Relaxed surfaces of VTa2C3 (P-3m1)

Miller indices refer to the conventional cell with roughly a = 3.1 Å, c = 7.6 Å. A slab's termination, or an adsorbate's site, needn't be the most stable one. Unless it was free, the lattice is the bulk crystal's, which may come from another functional.

A (10-12) slab (18 C, 12 Ta and 6 V atoms), relaxed in r2SCAN:
36
Lattice="3.1069 0 0 0 9.239 0 0 0 25.948" pbc="T T F"
C 0 3.025 7.439
C 0 6.181 7.45
C 0 0.074 7.483
Ta 1.553 4.576 7.587
Ta 1.553 7.791 7.626
V 1.553 1.524 7.715
V 0 0.014 9.73
C 1.553 1.46 9.65
Ta 0 3.012 9.692
C 1.553 4.617 9.664
C 1.553 7.76 9.683
Ta 0 6.215 9.762
Ta 1.553 1.448 11.811
C 0 9.137 11.849
C 0 3.052 11.905
Ta 1.553 4.649 11.905
C 0 6.191 11.936
V 1.553 7.657 11.862
C 1.553 1.473 14.043
C 1.553 7.573 14.011
Ta 0 9.115 14.042
Ta 0 3.077 14.137
C 1.553 4.627 14.099
V 0 6.107 14.086
V 1.553 4.511 16.218
Ta 1.553 7.549 16.186
Ta 1.553 1.513 16.255
C 0 3.065 16.297
C 0 6.004 16.264
C 0 9.147 16.284
V 0 3.001 18.233
Ta 0 5.973 18.322
Ta 0 9.188 18.361
C 1.553 1.5 18.508
C 1.553 4.451 18.464
C 1.553 7.583 18.498
